Relaxed structures from a DFT study of these cases:
- rutile TiO2 with 7 Sn for Ti in 8 formula units; one quasi-random cell, stress-free
- anatase TiO2 with 7 Sn for Ti in 8 formula units; one quasi-random cell, stress-free
- α-PbO2-type TiO2 with 7 Sn for Ti in 8 formula units; one quasi-random cell, stress-free
- brookite TiO2 with 7 Sn for Ti in 8 formula units; one quasi-random cell, stress-free
- rutile SnO2; stress-free

They can include metastable forms, forms that only their symmetry keeps from distorting, and reference structures, such as a clean host or a free molecule. Many lattices were held, and may come from another functional. Learned potentials proposed many of the starting structures, and made any amorphous part.

A crystal, started in the rutile structure (Sn7TiO16), relaxed in PBEsol with the lattice free:
{"group": "Immm", "cell": {"a": 6.711, "b": 6.717, "c": 12.722}, "sites": [["O", "4e", 0.2016, 0, 0], ["O", "4f", 0.1952, 0, 0.5], ["O", "8l", 0, 0.306, 0.126], ["O", "8l", 0, 0.3103, 0.3819], ["O", "8m", 0.1939, 0, 0.2497], ["Sn", "2d", 0, 0.5, 0], ["Sn", "4i", 0, 0, 0.1233], ["Sn", "4i", 0, 0, 0.3757], ["Sn", "4j", 0, 0.5, 0.2528], ["Ti", "2b", 0, 0.5, 0.5]]}

A crystal, started in the rutile structure (Sn7TiO16), relaxed in r2SCAN+rVV10 with the lattice free:
{"group": "Immm", "cell": {"a": 6.683, "b": 6.69, "c": 12.69}, "sites": [["O", "4e", 0.2015, 0, 0], ["O", "4f", 0.1956, 0, 0.5], ["O", "8l", 0, 0.3055, 0.126], ["O", "8l", 0, 0.3094, 0.3812], ["O", "8m", 0.1943, 0, 0.2499], ["Sn", "2d", 0, 0.5, 0], ["Sn", "4i", 0, 0, 0.1236], ["Sn", "4i", 0, 0, 0.3757], ["Sn", "4j", 0, 0.5, 0.2526], ["Ti", "2b", 0, 0.5, 0.5]]}

A crystal, started in the rutile structure (Sn7TiO16), relaxed in LDA with the lattice free:
{"group": "Immm", "cell": {"a": 6.649, "b": 6.656, "c": 12.642}, "sites": [["O", "4e", 0.202, 0, 0], ["O", "4f", 0.1954, 0, 0.5], ["O", "8l", 0, 0.3059, 0.1261], ["O", "8l", 0, 0.3099, 0.3819], ["O", "8m", 0.1941, 0, 0.2497], ["Sn", "2d", 0, 0.5, 0], ["Sn", "4i", 0, 0, 0.1233], ["Sn", "4i", 0, 0, 0.3757], ["Sn", "4j", 0, 0.5, 0.2529], ["Ti", "2b", 0, 0.5, 0.5]]}

A crystal, started in the columbite structure (Sn7TiO16), relaxed in PBEsol with the lattice free:
{"group": "C2", "cell": {"a": 9.442, "b": 11.453, "c": 5.195, "beta": 90.17}, "sites": [["O", "4c", 0.1096, 0.4465, 0.6862], ["O", "4c", 0.1125, 0.5519, 0.1699], ["O", "4c", 0.1162, 0.054, 0.1716], ["O", "4c", 0.1177, 0.9491, 0.6732], ["O", "4c", 0.1311, 0.311, 0.1576], ["O", "4c", 0.1332, 0.1988, 0.6687], ["O", "4c", 0.1341, 0.8035, 0.1768], ["O", "4c", 0.1369, 0.6995, 0.6725], ["Sn", "2a", 0, 0.9168, 0], ["Sn", "2b", 0, 0.0834, 0.5], ["Sn", "2b", 0, 0.5847, 0.5], ["Sn", "4c", 0.2452, 0.3364, 0.4977], ["Sn", "4c", 0.2485, 0.6669, 0.0043], ["Ti", "2a", 0, 0.4161, 0]]}

A crystal, started in the columbite structure (Sn7TiO16), loosely relaxed in r2SCAN+rVV10 with the lattice free:
{"group": "C2", "cell": {"a": 9.407, "b": 11.416, "c": 5.182, "beta": 90.19}, "sites": [["O", "4c", 0.1103, 0.4464, 0.6849], ["O", "4c", 0.1129, 0.5525, 0.1699], ["O", "4c", 0.1158, 0.0546, 0.171], ["O", "4c", 0.1173, 0.9484, 0.6724], ["O", "4c", 0.131, 0.3107, 0.1586], ["O", "4c", 0.1337, 0.1983, 0.6681], ["O", "4c", 0.1344, 0.8042, 0.1753], ["O", "4c", 0.1368, 0.699, 0.6718], ["Sn", "2a", 0, 0.9172, 0], ["Sn", "2b", 0, 0.0832, 0.5], ["Sn", "2b", 0, 0.5843, 0.5], ["Sn", "4c", 0.2456, 0.336, 0.4981], ["Sn", "4c", 0.2487, 0.6673, 0.0038], ["Ti", "2a", 0, 0.4165, 0]]}

A crystal, started in the columbite structure (Sn7TiO16), loosely relaxed in LDA with the lattice free:
{"group": "C2", "cell": {"a": 9.368, "b": 11.348, "c": 5.155, "beta": 90.18}, "sites": [["O", "4c", 0.1097, 0.4469, 0.6862], ["O", "4c", 0.1127, 0.5516, 0.1699], ["O", "4c", 0.1162, 0.0536, 0.1716], ["O", "4c", 0.1178, 0.9493, 0.6734], ["O", "4c", 0.1311, 0.3106, 0.1574], ["O", "4c", 0.1332, 0.199, 0.6685], ["O", "4c", 0.1341, 0.8032, 0.177], ["O", "4c", 0.1369, 0.6998, 0.6726], ["Sn", "2a", 0, 0.9163, 0], ["Sn", "2b", 0, 0.0836, 0.5], ["Sn", "2b", 0, 0.5852, 0.5], ["Sn", "4c", 0.2451, 0.3368, 0.4976], ["Sn", "4c", 0.2487, 0.6666, 0.0043], ["Ti", "2a", 0, 0.4162, 0]]}

A crystal, started in the brookite structure (16 O, 7 Sn and 1 Ti atoms), relaxed in PBEsol with the lattice free:
24
Lattice="0.0043 0.0192 5.4561 0.0037 5.7092 0.0205 -9.6103 -0.0062 -0.0078" pbc="T T T"
O -7.354 2.135 0.168
O -7.041 4.986 0.188
Ti -3.585 2.288 0.78
Sn -1.3 5.132 0.784
O -9.494 0.881 0.926
O -4.875 3.67 0.964
O -4.649 0.917 1.753
O -0.149 3.766 1.822
Sn -8.379 2.271 1.953
Sn -6.019 5.128 1.963
O -2.624 2.23 2.497
O -2.252 5.058 2.604
O -7.338 0.703 2.899
O -7.048 3.549 2.893
Sn -3.553 0.634 3.5
Sn -1.287 3.437 3.524
O -9.518 1.933 3.651
O -4.915 4.824 3.681
O -4.642 1.972 4.601
O -0.14 4.797 4.561
Sn -8.369 0.572 4.681
Sn -6.043 3.434 4.692
O -2.596 0.767 5.315
O -2.303 3.515 5.334

A crystal, started in the brookite structure (16 O, 7 Sn and 1 Ti atoms), loosely relaxed in r2SCAN+rVV10 with the lattice free:
24
Lattice="0.0039 0.0184 5.4335 0.0028 5.6875 0.0195 -9.5728 -0.0047 -0.007" pbc="T T T"
O -7.325 2.132 0.168
O -7.017 4.971 0.187
Ti -3.574 2.28 0.776
Sn -1.294 5.112 0.782
O -9.457 0.875 0.935
O -4.857 3.663 0.967
O -4.637 0.913 1.741
O -0.147 3.747 1.803
Sn -8.346 2.264 1.947
Sn -6 5.11 1.957
O -2.604 2.216 2.49
O -2.246 5.037 2.592
O -7.311 0.698 2.887
O -7.023 3.534 2.882
Sn -3.539 0.629 3.485
Sn -1.281 3.423 3.508
O -9.479 1.932 3.649
O -4.898 4.811 3.675
O -0.139 4.783 4.531
O -4.631 1.966 4.565
Sn -8.337 0.571 4.664
Sn -6.021 3.421 4.674
O -2.578 0.756 5.289
O -2.296 3.505 5.308

A crystal, started in the brookite structure (16 O, 7 Sn and 1 Ti atoms), loosely relaxed in LDA with the lattice free:
24
Lattice="0.0042 0.0193 5.4113 0.004 5.6582 0.0205 -9.5365 -0.0068 -0.0075" pbc="T T T"
O -7.294 2.111 0.163
O -6.991 4.936 0.182
Ti -3.556 2.271 0.78
Sn -1.291 5.091 0.784
O -9.419 0.874 0.919
O -4.839 3.64 0.958
O -4.611 0.91 1.737
O -0.15 3.734 1.806
Sn -8.314 2.255 1.932
Sn -5.973 5.086 1.941
O -2.601 2.208 2.48
O -2.236 5.01 2.589
O -7.278 0.7 2.87
O -6.996 3.521 2.865
Sn -3.526 0.624 3.476
Sn -1.278 3.402 3.501
O -9.442 1.913 3.622
O -4.879 4.78 3.653
O -0.14 4.753 4.523
Sn -8.303 0.561 4.638
O -4.606 1.952 4.562
Sn -5.997 3.398 4.649
O -2.572 0.765 5.275
O -2.288 3.488 5.295
